Relaxed surfaces of Rh4AgLi3Sn4Cd4 (P-42m)

Miller indices refer to the conventional cell with roughly a = 6.5 Å, c = 6.5 Å. A slab's termination, or an adsorbate's site, needn't be the most stable one. Unless it was free, the lattice is the bulk crystal's, which may come from another functional.

A (101) slab (4 Ag, 16 Cd, 12 Li, 16 Rh and 16 Sn atoms), relaxed in RPBE with the first 32 atoms held:
64
Lattice="6.5842 0 0 0 18.808 0 0 0 21.5983" pbc="T T F"
Sn 1.664 7.083 9.525
Sn 1.664 16.487 9.525
Li 0 0.092 9.611
Rh 3.292 0.092 9.611
Cd 4.908 2.428 9.638
Rh 0 4.794 9.611
Rh 3.292 4.794 9.611
Cd 4.908 7.16 9.584
Li 0 9.496 9.611
Rh 3.292 9.496 9.611
Cd 4.908 11.832 9.638
Rh 0 14.198 9.611
Rh 3.292 14.198 9.611
Cd 4.908 16.564 9.584
Sn 1.664 2.506 9.697
Sn 1.664 11.91 9.697
Cd 1.676 0.165 11.946
Sn 4.92 4.753 11.901
Cd 1.676 9.569 11.946
Sn 4.92 14.157 11.901
Sn 4.92 0.225 12.023
Rh 0 2.489 11.962
Li 3.292 2.489 11.962
Cd 1.676 4.813 11.977
Ag 0 7.191 11.962
Li 3.292 7.191 11.962
Sn 4.92 9.629 12.023
Rh 0 11.893 11.962
Li 3.292 11.893 11.962
Cd 1.676 14.217 11.977
Ag 0 16.595 11.962
Li 3.292 16.595 11.962
Li 3.249 7.083 6.891
Li 3.249 16.487 6.891
Li 3.403 2.37 7.135
Ag 6.513 2.363 7.072
Sn 4.954 9.32 7.141
Li 3.403 11.774 7.135
Ag 6.513 11.767 7.072
Sn 4.954 18.724 7.141
Cd 1.64 0.017 7.155
Cd 1.625 4.743 7.152
Cd 1.64 9.421 7.155
Cd 1.625 14.147 7.152
Sn 5.035 4.875 7.312
Sn 5.035 14.279 7.312
Rh 0.007 7.12 7.476
Rh 0.007 16.524 7.476
Rh 0.072 0.148 14.111
Rh 3.269 0.201 14.142
Rh 3.344 4.971 14.066
Rh 0.072 9.552 14.111
Rh 3.269 9.605 14.142
Rh 3.344 14.375 14.066
Sn 1.659 2.404 14.366
Li 0.075 4.889 14.425
Sn 1.659 11.808 14.366
Li 0.075 14.293 14.425
Cd 4.905 2.5 14.528
Cd 4.905 11.904 14.528
Sn 1.782 7.363 14.569
Sn 1.782 16.767 14.569
Cd 4.938 7.324 14.664
Cd 4.938 16.728 14.664

A (101) slab (4 Ag, 16 Cd, 12 Li, 16 Rh and 16 Sn atoms), relaxed in RPBE with the first 32 atoms held:
64
Lattice="6.5842 0 0 0 18.808 0 0 0 21.5983" pbc="T T F"
Cd 4.938 7.324 5.685
Cd 4.938 16.728 5.685
Cd 4.905 2.5 5.82
Sn 1.782 7.363 5.779
Cd 4.905 11.904 5.82
Sn 1.782 16.767 5.779
Li 0.075 4.889 5.924
Li 0.075 14.293 5.924
Sn 1.659 2.404 5.982
Sn 1.659 11.808 5.982
Rh 0.072 0.148 6.237
Rh 3.269 0.201 6.206
Rh 0.072 9.552 6.237
Rh 3.269 9.605 6.206
Rh 3.344 4.971 6.282
Rh 3.344 14.375 6.282
Sn 4.92 0.225 8.326
Sn 4.92 9.629 8.326
Cd 1.676 0.165 8.402
Rh 0 2.489 8.386
Li 3.292 2.489 8.386
Cd 1.676 4.813 8.371
Sn 4.92 4.753 8.447
Ag 0 7.191 8.386
Li 3.292 7.191 8.386
Cd 1.676 9.569 8.402
Rh 0 11.893 8.386
Li 3.292 11.893 8.386
Cd 1.676 14.217 8.371
Sn 4.92 14.157 8.447
Ag 0 16.595 8.386
Li 3.292 16.595 8.386
Rh 6.578 4.872 10.515
Rh 6.578 14.276 10.515
Rh 3.341 0.196 10.567
Rh 3.341 9.6 10.567
Sn 1.652 2.51 10.747
Sn 1.652 11.914 10.747
Li 0.059 0.015 10.811
Cd 5.016 2.419 10.816
Rh 3.32 4.711 10.785
Cd 4.829 7.191 10.77
Li 0.059 9.419 10.811
Cd 5.016 11.823 10.816
Rh 3.32 14.115 10.785
Cd 4.829 16.595 10.77
Sn 1.8 7.078 10.914
Sn 1.8 16.482 10.914
Rh 0.007 7.158 12.841
Rh 0.007 16.562 12.841
Sn 5.131 4.854 12.949
Sn 5.131 14.258 12.949
Cd 1.609 4.76 13.167
Sn 4.914 9.322 13.174
Cd 1.759 9.356 13.241
Cd 1.609 14.164 13.167
Sn 4.914 18.726 13.174
Cd 1.759 18.76 13.241
Li 3.407 2.419 13.265
Li 3.407 11.823 13.265
Ag 0.011 2.301 13.411
Ag 0.011 11.705 13.411
Li 3.375 6.986 13.757
Li 3.375 16.39 13.757

A (101) slab with H added as an adsorbate (4 Ag, 16 Cd, 1 H, 12 Li, 16 Rh and 16 Sn atoms), relaxed in RPBE with the first 32 atoms held:
65
Lattice="6.5842 0 0 0 18.808 0 0 0 21.5983" pbc="T T F"
Li 3.249 7.083 5.641
Li 3.249 16.487 5.641
Ag 6.513 2.363 5.822
Ag 6.513 11.767 5.822
Cd 1.64 0.017 5.905
Li 3.403 2.37 5.885
Cd 1.625 4.743 5.902
Sn 4.954 9.32 5.891
Cd 1.64 9.421 5.905
Li 3.403 11.774 5.885
Cd 1.625 14.147 5.902
Sn 4.954 18.724 5.891
Sn 5.035 4.875 6.062
Sn 5.035 14.279 6.062
Rh 0.007 7.12 6.226
Rh 0.007 16.524 6.226
Sn 1.664 7.083 8.275
Cd 4.908 7.16 8.334
Sn 1.664 16.487 8.275
Cd 4.908 16.564 8.334
Li 0 0.092 8.361
Rh 3.292 0.092 8.361
Cd 4.908 2.428 8.388
Sn 1.664 2.506 8.447
Rh 0 4.794 8.361
Rh 3.292 4.794 8.361
Li 0 9.496 8.361
Rh 3.292 9.496 8.361
Cd 4.908 11.832 8.388
Sn 1.664 11.91 8.447
Rh 0 14.198 8.361
Rh 3.292 14.198 8.361
Cd 1.605 0.09 10.571
Sn 4.95 4.728 10.584
Cd 1.664 9.533 10.56
Sn 4.904 14.127 10.637
Sn 4.834 0.272 10.714
Rh 6.566 2.483 10.666
Sn 4.922 9.694 10.729
Rh 0.003 11.917 10.652
Cd 1.595 14.271 10.68
Cd 1.639 4.845 10.818
Li 3.371 7.221 10.768
Li 3.335 16.58 10.797
Li 3.154 2.517 10.919
Ag 6.486 7.199 10.896
Li 3.23 11.928 10.853
Ag 6.434 16.562 10.869
Rh 3.159 0.163 12.834
Rh 3.585 5.26 12.822
Rh 0.132 9.629 12.796
Rh 3.226 9.704 12.818
Rh 3.243 14.275 12.803
Rh 6.523 18.786 12.783
Sn 1.626 11.885 13.133
Sn 1.372 2.204 13.157
Li 6.457 4.902 13.193
Li 0.013 14.316 13.154
Cd 4.704 2.457 13.321
Sn 1.809 7.427 13.312
Cd 4.925 11.913 13.307
Sn 1.723 16.703 13.301
Cd 4.971 7.576 13.542
Cd 4.793 16.665 13.493
H 4.641 4.628 13.975

A (101) slab with H added as an adsorbate (4 Ag, 16 Cd, 1 H, 12 Li, 16 Rh and 16 Sn atoms), relaxed in RPBE with the first 32 atoms held:
65
Lattice="6.5842 0 0 0 18.808 0 0 0 21.5983" pbc="T T F"
Cd 4.938 7.324 5.685
Cd 4.938 16.728 5.685
Cd 4.905 2.5 5.82
Sn 1.782 7.363 5.779
Cd 4.905 11.904 5.82
Sn 1.782 16.767 5.779
Li 0.075 4.889 5.924
Li 0.075 14.293 5.924
Sn 1.659 2.404 5.982
Sn 1.659 11.808 5.982
Rh 0.072 0.148 6.237
Rh 3.269 0.201 6.206
Rh 0.072 9.552 6.237
Rh 3.269 9.605 6.206
Rh 3.344 4.971 6.282
Rh 3.344 14.375 6.282
Sn 4.92 0.225 8.326
Sn 4.92 9.629 8.326
Cd 1.676 0.165 8.402
Rh 0 2.489 8.386
Li 3.292 2.489 8.386
Cd 1.676 4.813 8.371
Sn 4.92 4.753 8.447
Ag 0 7.191 8.386
Li 3.292 7.191 8.386
Cd 1.676 9.569 8.402
Rh 0 11.893 8.386
Li 3.292 11.893 8.386
Cd 1.676 14.217 8.371
Sn 4.92 14.157 8.447
Ag 0 16.595 8.386
Li 3.292 16.595 8.386
Rh 6.563 4.953 10.519
Rh 6.572 14.236 10.527
Rh 3.358 0.194 10.569
Rh 3.304 9.539 10.572
Sn 1.65 2.483 10.737
Sn 1.642 11.897 10.736
Li 0.046 0.004 10.817
Cd 5.037 2.432 10.811
Rh 3.318 4.692 10.785
Li 0.053 9.414 10.812
Cd 4.98 11.788 10.809
Rh 3.302 14.101 10.77
Cd 4.825 16.569 10.764
Sn 1.853 7.062 10.889
Cd 4.872 7.199 10.871
Sn 1.795 16.471 10.911
Rh 0.003 16.531 12.84
Sn 5.097 14.244 12.948
Sn 5.091 4.891 12.976
Rh 0.233 7.07 12.956
Cd 1.582 4.607 13.116
Cd 1.582 14.116 13.146
Li 3.433 2.369 13.215
Sn 4.896 9.231 13.207
Cd 1.767 9.466 13.165
Cd 1.742 18.733 13.249
Sn 4.876 18.674 13.153
Li 3.432 11.808 13.286
Ag 6.523 2.237 13.404
Ag 6.507 11.672 13.378
Li 3.311 16.35 13.775
Li 3.015 6.98 13.856
H 1.039 7.452 14.339

A (101) slab with H added as an adsorbate (4 Ag, 16 Cd, 1 H, 12 Li, 16 Rh and 16 Sn atoms), relaxed in RPBE with the first 32 atoms held:
65
Lattice="6.5842 0 0 0 18.808 0 0 0 21.5983" pbc="T T F"
Cd 4.938 7.324 5.685
Cd 4.938 16.728 5.685
Cd 4.905 2.5 5.82
Sn 1.782 7.363 5.779
Cd 4.905 11.904 5.82
Sn 1.782 16.767 5.779
Li 0.075 4.889 5.924
Li 0.075 14.293 5.924
Sn 1.659 2.404 5.982
Sn 1.659 11.808 5.982
Rh 0.072 0.148 6.237
Rh 3.269 0.201 6.206
Rh 0.072 9.552 6.237
Rh 3.269 9.605 6.206
Rh 3.344 4.971 6.282
Rh 3.344 14.375 6.282
Sn 4.92 0.225 8.326
Sn 4.92 9.629 8.326
Cd 1.676 0.165 8.402
Rh 0 2.489 8.386
Li 3.292 2.489 8.386
Cd 1.676 4.813 8.371
Sn 4.92 4.753 8.447
Ag 0 7.191 8.386
Li 3.292 7.191 8.386
Cd 1.676 9.569 8.402
Rh 0 11.893 8.386
Li 3.292 11.893 8.386
Cd 1.676 14.217 8.371
Sn 4.92 14.157 8.447
Ag 0 16.595 8.386
Li 3.292 16.595 8.386
Rh 6.564 4.932 10.539
Rh 6.575 14.25 10.515
Rh 3.349 0.182 10.571
Rh 3.303 9.541 10.573
Sn 1.647 2.489 10.744
Rh 3.323 4.669 10.731
Sn 1.642 11.892 10.729
Cd 5.035 2.396 10.807
Cd 4.858 7.188 10.803
Cd 5.001 11.777 10.811
Rh 3.314 14.087 10.776
Cd 4.825 16.566 10.774
Li 0.073 18.798 10.825
Li 0.154 9.392 10.898
Sn 1.796 16.456 10.917
Sn 1.863 7.039 10.956
Rh 0 16.502 12.849
Sn 5.045 4.811 12.931
Sn 5.123 14.178 12.941
Rh 0.059 6.998 12.955
Sn 4.826 9.267 13.079
Li 3.397 2.346 13.219
Cd 1.7 4.753 13.187
Li 3.323 11.727 13.23
Cd 1.59 14.097 13.151
Sn 4.908 18.685 13.162
Ag 0.068 11.547 13.326
Cd 1.756 18.692 13.277
Ag 0.044 2.272 13.36
Cd 1.835 9.14 13.362
Li 3.381 16.321 13.718
H 0.436 7.25 14.528
Li 5.084 7.106 14.936

A (101) slab (4 Ag, 16 Cd, 12 Li, 16 Rh and 16 Sn atoms), relaxed in RPBE with the first 32 atoms held:
64
Lattice="6.5842 0 0 0 18.808 0 0 0 21.5983" pbc="T T F"
Li 3.249 7.083 5.641
Li 3.249 16.487 5.641
Ag 6.513 2.363 5.822
Ag 6.513 11.767 5.822
Cd 1.64 0.017 5.905
Li 3.403 2.37 5.885
Cd 1.625 4.743 5.902
Sn 4.954 9.32 5.891
Cd 1.64 9.421 5.905
Li 3.403 11.774 5.885
Cd 1.625 14.147 5.902
Sn 4.954 18.724 5.891
Sn 5.035 4.875 6.062
Sn 5.035 14.279 6.062
Rh 0.007 7.12 6.226
Rh 0.007 16.524 6.226
Sn 1.664 7.083 8.275
Cd 4.908 7.16 8.334
Sn 1.664 16.487 8.275
Cd 4.908 16.564 8.334
Li 0 0.092 8.361
Rh 3.292 0.092 8.361
Cd 4.908 2.428 8.388
Sn 1.664 2.506 8.447
Rh 0 4.794 8.361
Rh 3.292 4.794 8.361
Li 0 9.496 8.361
Rh 3.292 9.496 8.361
Cd 4.908 11.832 8.388
Sn 1.664 11.91 8.447
Rh 0 14.198 8.361
Rh 3.292 14.198 8.361
Cd 1.651 0.13 10.575
Sn 4.933 4.752 10.629
Cd 1.66 9.544 10.574
Sn 4.924 14.156 10.635
Sn 4.881 0.269 10.725
Rh 6.573 2.496 10.658
Cd 1.603 4.853 10.709
Sn 4.896 9.673 10.727
Rh 6.574 11.909 10.661
Cd 1.598 14.264 10.693
Li 3.333 7.185 10.793
Li 3.328 16.586 10.79
Li 3.235 2.544 10.871
Ag 6.505 7.207 10.883
Li 3.248 11.945 10.855
Ag 6.487 16.604 10.886
Rh 0.05 0.139 12.793
Rh 3.21 0.255 12.838
Rh 3.333 5.053 12.778
Rh 0.078 9.585 12.796
Rh 3.22 9.676 12.834
Rh 3.287 14.387 12.79
Sn 1.546 2.407 13.121
Sn 1.591 11.856 13.114
Li 0.03 4.945 13.183
Li 0.038 14.352 13.173
Cd 4.868 2.527 13.291
Sn 1.778 7.414 13.328
Cd 4.897 11.929 13.29
Sn 1.767 16.796 13.324
Cd 4.898 7.42 13.466
Cd 4.868 16.786 13.466
